Relaxed crystal structures

Y2BeC2 (I4/mmm), relaxed in r2SCAN:
{"group": "I4/mmm", "cell": {"a": 3.62, "c": 11.788}, "sites": [["Y", "4e", 0, 0, 0.348], ["Be", "2a", 0, 0, 0], ["C", "4e", 0, 0, 0.1414]]}
